Relaxed structures from a DFT study of the reaction O-H* + SiCl4 → O-SiCl3* + HCl (first ligand exchange) on α-cristobalite SiO2(101) with 4.9 single silanols per nm²

They can include metastable forms and reference structures, such as a clean host or a free molecule. Learned potentials proposed many of the starting structures, and made any amorphous part.

A slab (Cl4H16O64Si33), relaxed in r2SCAN+rVV10 with the first 40 atoms held:
117
Lattice="12.8567 0 0 -2.0524 12.6918 0 0 0 25" pbc="T T F"
H 7.08 2.814 6
H 3.353 5.987 6
H -0.375 9.16 6
H 8.755 12.333 6
H 1.73 0.184 6.474
H 10.859 3.357 6.474
H 7.132 6.53 6.474
H 3.405 9.703 6.474
O 5.86 1.102 7.332
O 2.133 4.275 7.332
O 11.262 7.448 7.332
O 7.535 10.621 7.332
Si 6.589 2.542 7.355
Si 2.862 5.715 7.355
Si -0.866 8.888 7.355
Si 8.264 12.061 7.355
Si 2.254 0.295 7.843
O 9.267 0.518 7.774
Si 11.383 3.467 7.843
O 5.539 3.691 7.774
Si 7.656 6.64 7.843
O 1.812 6.864 7.774
Si 3.929 9.813 7.843
O 10.941 10.037 7.774
O 0 2.816 7.898
O 9.129 5.989 7.898
O 5.402 9.162 7.898
O 1.675 12.335 7.898
Si 5.232 0.017 8.345
O 2.383 1.84 8.29
Si 1.505 3.19 8.345
O 11.512 5.013 8.29
Si 10.634 6.363 8.345
O 7.785 8.186 8.29
Si 6.907 9.536 8.345
O 4.058 11.358 8.29
O 7.806 2.577 8.414
O 4.078 5.75 8.414
O 0.351 8.923 8.414
O 9.481 12.096 8.414
Si 9.105 1.719 8.854
O 10.407 2.675 8.863
Si 5.378 4.892 8.853
O 6.68 5.848 8.864
Si 1.651 8.065 8.852
O 2.952 9.022 8.863
Si 10.78 11.238 8.852
O -0.774 12.193 8.864
O 5.249 0.66 9.824
O 1.516 3.831 9.825
O 10.651 7.003 9.825
O 6.924 10.178 9.824
O 1.469 7.481 10.347
O 10.581 10.666 10.349
O 8.914 1.147 10.354
O 5.188 4.317 10.351
O 0.056 2.177 11.249
O 9.185 5.35 11.244
O 5.457 8.529 11.244
O 1.729 11.708 11.249
Si 4.573 0.429 11.265
Si 0.841 3.594 11.267
Si 9.973 6.765 11.264
Si 6.247 9.943 11.264
O 3.562 1.645 11.592
O -0.177 4.802 11.603
O 8.958 7.977 11.591
O 5.234 11.156 11.595
Si 9.381 1.36 11.892
Si 5.656 4.535 11.888
Si 1.931 7.706 11.884
Si 11.055 10.88 11.884
O 10.851 0.751 12.146
O 7.125 3.925 12.146
O -0.33 10.272 12.123
O 3.402 7.103 12.157
O 2.045 9.277 12.234
O 9.499 2.927 12.264
O 5.778 6.103 12.251
O -1.684 12.444 12.26
O 5.732 0.448 12.394
Si 12.397 1.132 12.384
O 2.002 3.62 12.394
Si 8.671 4.307 12.382
O 11.13 6.788 12.395
Si 4.95 7.481 12.381
O 7.407 9.961 12.393
Si 1.214 10.651 12.373
Si 3.327 2.761 12.745
Si -0.401 5.93 12.748
Si 8.73 9.098 12.742
Si 5 12.274 12.747
O 8.324 0.577 12.836
O 4.596 3.76 12.835
O 0.873 6.921 12.821
O 10.002 10.092 12.83
O -0.232 1.808 13.849
O 8.898 4.991 13.844
O 5.191 8.156 13.845
O 1.437 11.312 13.847
H 0.67 1.757 14.195
O 2.978 2.038 14.162
H 9.798 4.941 14.193
O -0.74 5.222 14.175
H 6.097 8.111 14.181
O 8.385 8.377 14.161
H 2.339 11.26 14.194
O 4.641 11.552 14.161
H 8.789 7.522 14.342
H 3.394 1.191 14.351
H -0.329 4.373 14.365
H 5.047 10.699 14.351
Cl -0.814 8.843 15.152
Cl 2.453 8.375 15.576
Si 0.694 8.767 16.497
Cl 0.831 10.548 17.45
Cl 0.311 7.307 17.844

A slab (Cl4H16O64Si33), relaxed in r2SCAN+rVV10 with the first 40 atoms held:
117
Lattice="12.8567 0 0 -2.0524 12.6918 0 0 0 25" pbc="T T F"
H 7.08 2.814 6
H 3.353 5.987 6
H -0.375 9.16 6
H 8.755 12.333 6
H 1.73 0.184 6.474
H 10.859 3.357 6.474
H 7.132 6.53 6.474
H 3.405 9.703 6.474
O 5.86 1.102 7.332
O 2.133 4.275 7.332
O 11.262 7.448 7.332
O 7.535 10.621 7.332
Si 6.589 2.542 7.355
Si 2.862 5.715 7.355
Si -0.866 8.888 7.355
Si 8.264 12.061 7.355
Si 2.254 0.295 7.843
O 9.267 0.518 7.774
Si 11.383 3.467 7.843
O 5.539 3.691 7.774
Si 7.656 6.64 7.843
O 1.812 6.864 7.774
Si 3.929 9.813 7.843
O 10.941 10.037 7.774
O 0 2.816 7.898
O 9.129 5.989 7.898
O 5.402 9.162 7.898
O 1.675 12.335 7.898
Si 5.232 0.017 8.345
O 2.383 1.84 8.29
Si 1.505 3.19 8.345
O 11.512 5.013 8.29
Si 10.634 6.363 8.345
O 7.785 8.186 8.29
Si 6.907 9.536 8.345
O 4.058 11.358 8.29
O 7.806 2.577 8.414
O 4.078 5.75 8.414
O 0.351 8.923 8.414
O 9.481 12.096 8.414
Si 9.105 1.719 8.854
O 10.407 2.675 8.863
Si 5.378 4.892 8.854
O 6.68 5.848 8.864
Si 1.651 8.066 8.853
O 2.953 9.021 8.863
Si 10.78 11.238 8.852
O -0.775 12.194 8.864
O 5.252 0.661 9.823
O 1.523 3.834 9.822
O 10.646 7.002 9.826
O 6.924 10.175 9.825
O 10.584 10.66 10.347
O 8.916 1.143 10.352
O 5.187 4.32 10.354
O 1.461 7.497 10.354
O 0.044 2.186 11.231
O 5.461 8.521 11.246
O 1.736 11.692 11.231
Si 4.573 0.419 11.261
Si 0.84 3.596 11.259
O 9.178 5.357 11.251
Si 9.97 6.77 11.267
Si 6.247 9.938 11.266
O 3.553 1.627 11.59
O -0.173 4.809 11.588
O 8.962 7.986 11.602
O 5.232 11.15 11.593
Si 9.377 1.36 11.891
Si 5.648 4.53 11.894
Si 1.926 7.709 11.892
Si 11.054 10.886 11.881
O 3.396 7.104 12.149
O -0.331 10.279 12.13
O 10.849 0.755 12.154
O 7.119 3.925 12.152
O -1.682 12.456 12.234
O 9.493 2.928 12.256
O 5.764 6.096 12.269
O 2.039 9.275 12.271
O 5.728 0.439 12.393
Si 12.397 1.14 12.371
O 1.997 3.611 12.39
Si 8.666 4.307 12.386
O 11.132 6.79 12.394
Si 4.944 7.48 12.385
O 7.404 9.962 12.398
Si 1.214 10.657 12.371
Si 3.319 2.745 12.742
Si -0.403 5.925 12.741
Si 4.999 12.268 12.745
O 8.32 0.577 12.832
O 4.589 3.742 12.833
O 0.871 6.917 12.83
Si 8.732 9.108 12.75
O 9.999 10.109 12.83
O -0.217 1.818 13.833
O 5.173 8.166 13.846
O 1.435 11.357 13.828
O 8.899 4.98 13.851
H 0.696 1.791 14.156
O 2.958 2.018 14.154
H 9.803 4.933 14.191
O -0.755 5.209 14.16
H 6.073 8.111 14.195
O 8.392 8.398 14.175
H 2.327 11.289 14.197
O 4.651 11.543 14.161
H 3.325 1.143 14.32
H 5.038 10.677 14.327
H -0.336 4.364 14.357
H 8.823 7.561 14.376
Cl -0.42 8.732 15.276
Cl -1.492 11.85 15.644
Si -0.555 10.3 16.544
Cl 1.298 10.865 17.141
Cl 11.237 9.743 18.172

A slab (Cl4H16O64Si33), relaxed in r2SCAN+rVV10 with the first 40 atoms held:
117
Lattice="12.8567 0 0 -2.0524 12.6918 0 0 0 25" pbc="T T F"
H 7.08 2.814 6
H 3.353 5.987 6
H -0.375 9.16 6
H 8.755 12.333 6
H 1.73 0.184 6.474
H 10.859 3.357 6.474
H 7.132 6.53 6.474
H 3.405 9.703 6.474
O 5.86 1.102 7.332
O 2.133 4.275 7.332
O 11.262 7.448 7.332
O 7.535 10.621 7.332
Si 6.589 2.542 7.355
Si 2.862 5.715 7.355
Si -0.866 8.888 7.355
Si 8.264 12.061 7.355
Si 2.254 0.294 7.843
O 9.266 0.518 7.774
Si 11.383 3.467 7.843
O 5.539 3.691 7.774
Si 7.656 6.64 7.843
O 1.812 6.864 7.774
Si 3.929 9.813 7.843
O 10.942 10.037 7.774
O 0 2.816 7.898
O 9.129 5.989 7.898
O 5.402 9.162 7.898
O 1.675 12.335 7.898
Si 5.232 0.017 8.345
O 2.383 1.84 8.29
Si 1.505 3.19 8.345
O 11.512 5.013 8.29
Si 10.634 6.363 8.345
O 7.785 8.186 8.29
Si 6.907 9.536 8.345
O 4.058 11.358 8.29
O 7.806 2.577 8.414
O 4.078 5.75 8.414
O 0.351 8.923 8.414
O 9.48 12.096 8.414
Si 9.106 1.719 8.853
O 10.407 2.676 8.864
Si 5.377 4.892 8.852
O 6.68 5.847 8.864
Si 1.651 8.065 8.854
O 2.953 9.021 8.863
Si 10.78 11.238 8.853
O -0.775 12.194 8.864
O 5.25 0.657 9.825
O 1.522 3.832 9.824
O 10.65 7.005 9.824
O 6.92 10.179 9.824
O 8.924 1.138 10.349
O 5.177 4.322 10.35
O 1.462 7.494 10.354
O 10.59 10.663 10.351
O 0.045 2.193 11.247
O 5.451 8.53 11.244
O 1.72 11.706 11.245
Si 4.568 0.425 11.263
Si 0.841 3.603 11.264
O 9.176 5.368 11.251
Si 9.971 6.778 11.265
Si 6.239 9.945 11.263
O 3.559 1.644 11.586
O -0.165 4.822 11.59
O 8.964 7.998 11.59
O 5.224 11.157 11.593
Si 9.381 1.365 11.888
Si 5.647 4.541 11.885
Si 1.924 7.715 11.893
Si 11.053 10.886 11.889
O 7.118 3.933 12.129
O 10.85 0.764 12.166
O 9.492 2.937 12.236
O 3.393 7.108 12.158
O -0.336 10.277 12.154
O -1.683 12.456 12.245
O 5.765 6.106 12.257
O 2.04 9.283 12.258
O 5.723 0.444 12.396
Si 12.4 1.142 12.383
O 1.998 3.618 12.396
Si 8.663 4.312 12.376
O 11.129 6.796 12.396
Si 4.941 7.487 12.384
O 7.397 9.969 12.394
Si 1.211 10.661 12.383
Si 3.324 2.758 12.741
Si -0.404 5.936 12.746
Si 8.724 9.112 12.744
Si 4.997 12.277 12.745
O 8.321 0.58 12.824
O 4.593 3.756 12.832
O 0.864 6.936 12.836
O 9.991 10.114 12.835
O -0.209 1.81 13.849
O 8.885 4.975 13.849
O 5.179 8.166 13.846
O 1.441 11.34 13.847
H 0.7 1.768 14.178
O 2.98 2.031 14.158
H 9.784 4.908 14.202
O -0.755 5.21 14.16
H 6.085 8.118 14.183
O 8.372 8.388 14.159
H 2.342 11.293 14.192
O 4.658 11.558 14.166
H 3.389 1.179 14.344
H 5.054 10.696 14.339
H -0.339 4.364 14.355
H 8.789 7.542 14.353
Cl 6.631 2.472 15.131
Cl 9.908 2.073 15.564
Si 8.122 2.318 16.486
Cl 8.182 4.006 17.602
Cl 7.775 0.725 17.682

A slab (Cl3H15O64Si33), relaxed in r2SCAN+rVV10 with the first 40 atoms held:
115
Lattice="12.8567 0 0 -2.0524 12.6918 0 0 0 25" pbc="T T F"
H 7.08 2.814 6
H 3.353 5.987 6
H -0.375 9.16 6
H 8.755 12.333 6
H 1.73 0.184 6.474
H 10.859 3.357 6.474
H 7.132 6.53 6.474
H 3.405 9.703 6.474
O 5.86 1.102 7.332
O 2.133 4.275 7.332
O 11.262 7.448 7.332
O 7.535 10.621 7.332
Si 6.589 2.542 7.355
Si 2.862 5.715 7.355
Si -0.866 8.888 7.355
Si 8.264 12.061 7.355
Si 2.254 0.295 7.843
O 9.267 0.518 7.774
Si 11.383 3.467 7.843
O 5.539 3.691 7.774
Si 7.656 6.64 7.843
O 1.812 6.864 7.774
Si 3.929 9.813 7.843
O 10.941 10.037 7.774
O 0 2.816 7.898
O 9.129 5.989 7.898
O 5.402 9.162 7.898
O 1.675 12.335 7.898
Si 5.232 0.017 8.345
O 2.383 1.84 8.29
Si 1.505 3.19 8.345
O 11.512 5.013 8.29
Si 10.634 6.363 8.345
O 7.785 8.186 8.29
Si 6.907 9.536 8.345
O 4.058 11.358 8.29
O 7.806 2.577 8.414
O 4.078 5.75 8.414
O 0.351 8.923 8.414
O 9.481 12.096 8.414
Si 10.775 11.238 8.849
Si 9.107 1.719 8.853
O 10.408 2.676 8.863
Si 5.379 4.893 8.853
O 6.681 5.848 8.863
Si 1.65 8.064 8.852
O 2.95 9.022 8.865
O -0.773 12.187 8.866
O 5.246 0.638 9.839
O 1.527 3.827 9.825
O 10.665 7.01 9.82
O 6.929 10.181 9.821
O 1.463 7.477 10.346
O 10.534 10.664 10.338
O 8.93 1.147 10.352
O 5.197 4.326 10.356
O 0.113 2.136 11.249
O 9.224 5.328 11.221
O 5.469 8.518 11.226
Si 4.612 0.414 11.305
Si 0.87 3.568 11.27
Si 9.997 6.75 11.259
Si 6.262 9.932 11.263
O 1.735 11.706 11.287
O -0.162 4.764 11.611
O 8.968 7.944 11.6
O 5.248 11.137 11.61
O 3.613 1.633 11.658
Si 9.412 1.355 11.886
Si 5.687 4.546 11.885
Si 1.938 7.677 11.881
Si 11.039 10.839 11.863
O -0.346 10.187 12.008
O 10.885 0.74 12.125
O 7.156 3.929 12.126
O 3.415 7.085 12.128
O 9.535 2.921 12.263
O 5.806 6.113 12.258
O 2.04 9.249 12.252
Si 1.175 10.602 12.318
O -1.659 12.394 12.269
O 5.771 0.399 12.427
Si 12.435 1.095 12.381
O 2.035 3.61 12.389
Si 8.704 4.298 12.368
O 11.158 6.77 12.386
Si 4.958 7.481 12.368
O 7.426 9.934 12.385
Si -0.386 5.898 12.748
Si 8.737 9.064 12.75
O 8.357 0.586 12.831
Si 3.368 2.781 12.776
O 4.638 3.777 12.846
O 0.892 6.889 12.831
O 10.015 10.054 12.836
Si 5.059 12.245 12.784
O -0.198 1.77 13.846
O 8.927 4.997 13.825
O 5.158 8.179 13.828
O 1.317 11.251 13.805
H 0.699 1.718 14.203
O 2.995 2.14 14.221
H 9.825 4.941 14.179
O -0.742 5.195 14.172
H 6.06 8.174 14.178
O 8.39 8.341 14.165
O 4.883 11.535 14.224
H 8.737 7.454 14.309
H 4.852 10.573 14.258
H -0.336 4.343 14.365
H 3.612 1.557 14.675
Si 1.271 10.902 15.368
Cl 2.37 9.255 15.771
Cl -0.65 10.606 15.93
Cl 2.038 12.489 16.381

A slab (Cl3H15O64Si33), relaxed in r2SCAN+rVV10 with the first 40 atoms held:
115
Lattice="12.8567 0 0 -2.0524 12.6918 0 0 0 25" pbc="T T F"
H 7.08 2.814 6
H 3.353 5.987 6
H -0.375 9.16 6
H 8.755 12.333 6
H 1.73 0.184 6.474
H 10.859 3.357 6.474
H 7.132 6.53 6.474
H 3.405 9.703 6.474
O 5.86 1.102 7.332
O 2.133 4.275 7.332
O 11.262 7.448 7.332
O 7.535 10.621 7.332
Si 6.589 2.542 7.355
Si 2.862 5.715 7.355
Si -0.866 8.888 7.355
Si 8.264 12.061 7.355
Si 2.254 0.295 7.843
O 9.267 0.518 7.774
Si 11.383 3.467 7.843
O 5.539 3.691 7.774
Si 7.656 6.64 7.843
O 1.812 6.864 7.774
Si 3.929 9.813 7.843
O 10.941 10.037 7.774
O 0 2.816 7.898
O 9.129 5.989 7.898
O 5.402 9.162 7.898
O 1.675 12.335 7.898
Si 5.232 0.017 8.345
O 2.383 1.84 8.29
Si 1.505 3.19 8.345
O 11.512 5.013 8.29
Si 10.634 6.363 8.345
O 7.785 8.186 8.29
Si 6.907 9.536 8.345
O 4.058 11.358 8.29
O 7.806 2.577 8.414
O 4.078 5.75 8.414
O 0.351 8.923 8.414
O 9.481 12.096 8.414
Si 9.108 1.722 8.849
O 10.409 2.677 8.863
Si 5.377 4.891 8.854
O 6.679 5.847 8.863
Si 1.649 8.066 8.857
O 2.953 9.02 8.864
Si 10.777 11.238 8.851
O -0.773 12.189 8.865
O 5.256 0.64 9.832
O 1.534 3.833 9.822
O 10.668 7.011 9.819
O 6.915 10.159 9.834
O 5.189 4.305 10.349
O 10.543 10.672 10.344
O 8.934 1.158 10.353
O 1.45 7.517 10.365
O 0.107 2.147 11.233
O 9.176 5.36 11.207
Si 4.587 0.399 11.275
Si 0.869 3.577 11.264
Si 9.98 6.766 11.251
O 5.454 8.534 11.301
Si 6.262 9.935 11.291
O 1.739 11.68 11.264
O 3.574 1.613 11.599
O -0.165 4.771 11.597
O 8.972 7.981 11.577
O 5.271 11.172 11.615
Si 9.421 1.396 11.88
Si 5.66 4.523 11.885
Si 1.916 7.695 11.908
Si 11.047 10.856 11.871
O -0.34 10.218 12.034
O 10.882 0.773 12.144
O 7.137 3.921 12.134
O 3.386 7.081 12.132
O 9.536 2.963 12.247
O 5.767 6.09 12.245
O 2.02 9.253 12.34
O -1.668 12.416 12.271
O 5.75 0.423 12.402
Si 12.437 1.119 12.379
O 2.028 3.605 12.391
Si 8.678 4.326 12.358
O 11.132 6.759 12.385
Si 4.928 7.462 12.408
O 7.43 9.95 12.409
Si 1.182 10.632 12.37
Si 3.345 2.734 12.748
Si -0.406 5.892 12.744
Si 5.056 12.312 12.737
O 8.354 0.637 12.831
O 4.617 3.728 12.836
O 0.862 6.89 12.839
Si 8.747 9.075 12.754
O 10.015 10.077 12.842
O -0.184 1.813 13.836
O 8.905 5.031 13.812
O 1.329 11.388 13.807
O 5.092 8.073 13.898
H 0.724 1.779 14.171
O 2.996 1.996 14.158
H 9.807 4.981 14.161
O -0.763 5.163 14.156
H 8.706 7.392 14.23
H 5.985 8.2 14.24
O 8.439 8.316 14.157
O 4.86 11.588 14.169
H 3.343 1.105 14.283
H -0.407 4.279 14.302
H 1.722 10.902 14.541
Si 4.91 11.309 15.733
Cl 6.579 10.281 16.217
Cl 3.278 10.198 16.252
Cl 6.905 0.363 16.755

A slab (Cl3H15O64Si33), relaxed in r2SCAN+rVV10 with the first 40 atoms held:
115
Lattice="12.8567 0 0 -2.0524 12.6918 0 0 0 25" pbc="T T F"
H 7.08 2.814 6
H 3.353 5.987 6
H -0.375 9.16 6
H 8.755 12.333 6
H 1.73 0.184 6.474
H 10.859 3.357 6.474
H 7.132 6.53 6.474
H 3.405 9.703 6.474
O 5.86 1.102 7.332
O 2.133 4.275 7.332
O 11.262 7.448 7.332
O 7.535 10.621 7.332
Si 6.589 2.542 7.355
Si 2.862 5.715 7.355
Si -0.866 8.888 7.355
Si 8.264 12.061 7.355
Si 2.254 0.294 7.843
O 9.266 0.518 7.774
Si 11.383 3.467 7.843
O 5.539 3.691 7.774
Si 7.656 6.64 7.843
O 1.812 6.864 7.774
Si 3.929 9.813 7.843
O 10.942 10.037 7.774
O 0 2.816 7.898
O 9.129 5.989 7.898
O 5.402 9.162 7.898
O 1.675 12.335 7.898
Si 5.232 0.017 8.345
O 2.383 1.84 8.29
Si 1.505 3.19 8.345
O 11.512 5.013 8.29
Si 10.634 6.363 8.345
O 7.785 8.186 8.29
Si 6.907 9.536 8.345
O 4.058 11.358 8.29
O 7.806 2.577 8.414
O 4.078 5.75 8.414
O 0.351 8.923 8.414
O 9.48 12.096 8.414
Si 10.775 11.238 8.849
Si 9.107 1.719 8.854
O 10.408 2.676 8.863
Si 5.379 4.893 8.854
O 6.68 5.849 8.863
Si 1.651 8.064 8.851
O 2.951 9.023 8.865
O -0.773 12.187 8.866
O 5.247 0.639 9.838
O 1.524 3.828 9.825
O 10.665 7.011 9.82
O 6.928 10.184 9.82
O 1.466 7.48 10.347
O 10.535 10.661 10.337
O 8.932 1.145 10.352
O 5.195 4.327 10.356
O 9.223 5.331 11.224
O 5.474 8.519 11.226
Si 4.611 0.418 11.303
O 0.11 2.142 11.258
Si 0.868 3.573 11.272
Si 9.996 6.753 11.26
Si 6.262 9.935 11.262
O 1.731 11.711 11.285
O -0.158 4.772 11.616
O 8.968 7.949 11.6
O 5.246 11.138 11.609
O 3.612 1.638 11.652
Si 9.413 1.355 11.886
Si 5.688 4.545 11.886
Si 1.942 7.684 11.881
Si 11.04 10.839 11.862
O -0.345 10.187 12.011
O 10.885 0.74 12.13
O 7.157 3.928 12.125
O 3.418 7.091 12.133
O 2.044 9.257 12.249
O 9.536 2.921 12.26
O 5.805 6.112 12.258
Si 1.176 10.607 12.317
O -1.658 12.395 12.262
O 5.769 0.402 12.426
Si 12.435 1.095 12.386
O 2.038 3.617 12.387
Si 8.705 4.298 12.368
O 11.158 6.776 12.386
Si 4.964 7.483 12.37
O 7.428 9.943 12.382
Si 8.735 9.069 12.749
O 8.355 0.586 12.83
Si 3.367 2.783 12.775
O 4.641 3.775 12.848
Si -0.384 5.909 12.75
O 0.894 6.899 12.83
O 10.015 10.056 12.836
Si 5.057 12.247 12.782
O 8.926 4.994 13.826
O 5.171 8.18 13.829
O 1.32 11.257 13.805
O -0.194 1.756 13.855
H 0.707 1.715 14.203
O 2.99 2.139 14.217
H 9.824 4.937 14.181
O -0.743 5.216 14.178
H 6.076 8.178 14.171
O 8.377 8.348 14.163
O 4.878 11.539 14.223
H 8.738 7.469 14.321
H 4.861 10.577 14.262
H -0.299 4.394 14.407
H 3.606 1.554 14.672
Si 1.296 10.914 15.369
Cl 2.434 9.292 15.77
Cl -0.613 10.578 15.953
Cl 2.034 12.521 16.372

A slab (Cl3H15O64Si33), relaxed in r2SCAN+rVV10 with the first 40 atoms held:
115
Lattice="12.8567 0 0 -2.0524 12.6918 0 0 0 25" pbc="T T F"
H 7.08 2.814 6
H 3.353 5.987 6
H -0.375 9.16 6
H 8.755 12.333 6
H 1.73 0.184 6.474
H 10.859 3.357 6.474
H 7.132 6.53 6.474
H 3.405 9.703 6.474
O 5.86 1.102 7.332
O 2.133 4.275 7.332
O 11.262 7.448 7.332
O 7.535 10.621 7.332
Si 6.589 2.542 7.355
Si 2.862 5.715 7.355
Si -0.866 8.888 7.355
Si 8.264 12.061 7.355
Si 2.254 0.295 7.843
O 9.267 0.518 7.774
Si 11.383 3.467 7.843
O 5.539 3.691 7.774
Si 7.656 6.64 7.843
O 1.812 6.864 7.774
Si 3.929 9.813 7.843
O 10.941 10.037 7.774
O 0 2.816 7.898
O 9.129 5.989 7.898
O 5.402 9.162 7.898
O 1.675 12.335 7.898
Si 5.232 0.017 8.345
O 2.383 1.84 8.29
Si 1.505 3.19 8.345
O 11.512 5.013 8.29
Si 10.634 6.363 8.345
O 7.785 8.186 8.29
Si 6.907 9.536 8.345
O 4.058 11.358 8.29
O 7.806 2.577 8.414
O 4.078 5.75 8.414
O 0.351 8.923 8.414
O 9.481 12.096 8.414
Si 9.108 1.722 8.85
O 10.408 2.677 8.863
Si 5.378 4.891 8.854
O 6.679 5.848 8.863
Si 1.649 8.066 8.855
O 2.953 9.02 8.864
Si 10.777 11.237 8.851
O -0.774 12.19 8.865
O 5.255 0.64 9.832
O 1.532 3.833 9.823
O 10.669 7.012 9.818
O 6.915 10.159 9.835
O 5.192 4.307 10.349
O 10.548 10.667 10.343
O 8.934 1.156 10.353
O 1.446 7.511 10.36
O 0.11 2.148 11.239
O 9.183 5.359 11.207
Si 9.983 6.767 11.25
Si 4.59 0.402 11.278
Si 0.87 3.578 11.267
O 5.459 8.534 11.304
Si 6.267 9.935 11.294
O 1.742 11.684 11.271
O 3.578 1.616 11.605
O -0.163 4.772 11.603
O 8.972 7.979 11.577
O 5.275 11.172 11.621
Si 9.427 1.393 11.878
Si 5.667 4.525 11.884
Si 1.921 7.69 11.9
Si 11.055 10.852 11.868
O -0.332 10.212 12.033
O 10.887 0.767 12.139
O 7.144 3.92 12.13
O 3.391 7.07 12.114
O 9.544 2.96 12.244
O 5.776 6.092 12.246
O 2.032 9.249 12.326
O -1.659 12.413 12.262
O 5.756 0.427 12.401
Si 12.442 1.113 12.379
O 2.032 3.609 12.393
Si 8.686 4.323 12.357
O 11.137 6.764 12.384
Si 4.928 7.458 12.405
O 7.436 9.949 12.41
Si 1.19 10.625 12.371
Si -0.402 5.899 12.745
Si 5.061 12.314 12.739
O 8.361 0.636 12.832
Si 3.35 2.741 12.75
O 4.624 3.733 12.836
O 0.869 6.893 12.837
Si 8.753 9.074 12.754
O 10.022 10.075 12.84
O -0.182 1.794 13.841
O 8.912 5.026 13.812
O 1.342 11.365 13.815
O 5.068 8.068 13.898
H 0.724 1.758 14.178
O 3 2.013 14.165
H 9.813 4.975 14.16
O -0.765 5.181 14.162
H 8.717 7.39 14.231
O 8.454 8.315 14.159
O 4.858 11.597 14.174
H 3.384 1.143 14.321
H -0.375 4.319 14.34
H 5.954 8.205 14.254
H 1.74 10.873 14.541
Si 4.953 11.331 15.739
Cl 6.613 10.268 16.179
Cl 3.313 10.263 16.314
Cl 7.024 0.394 16.748
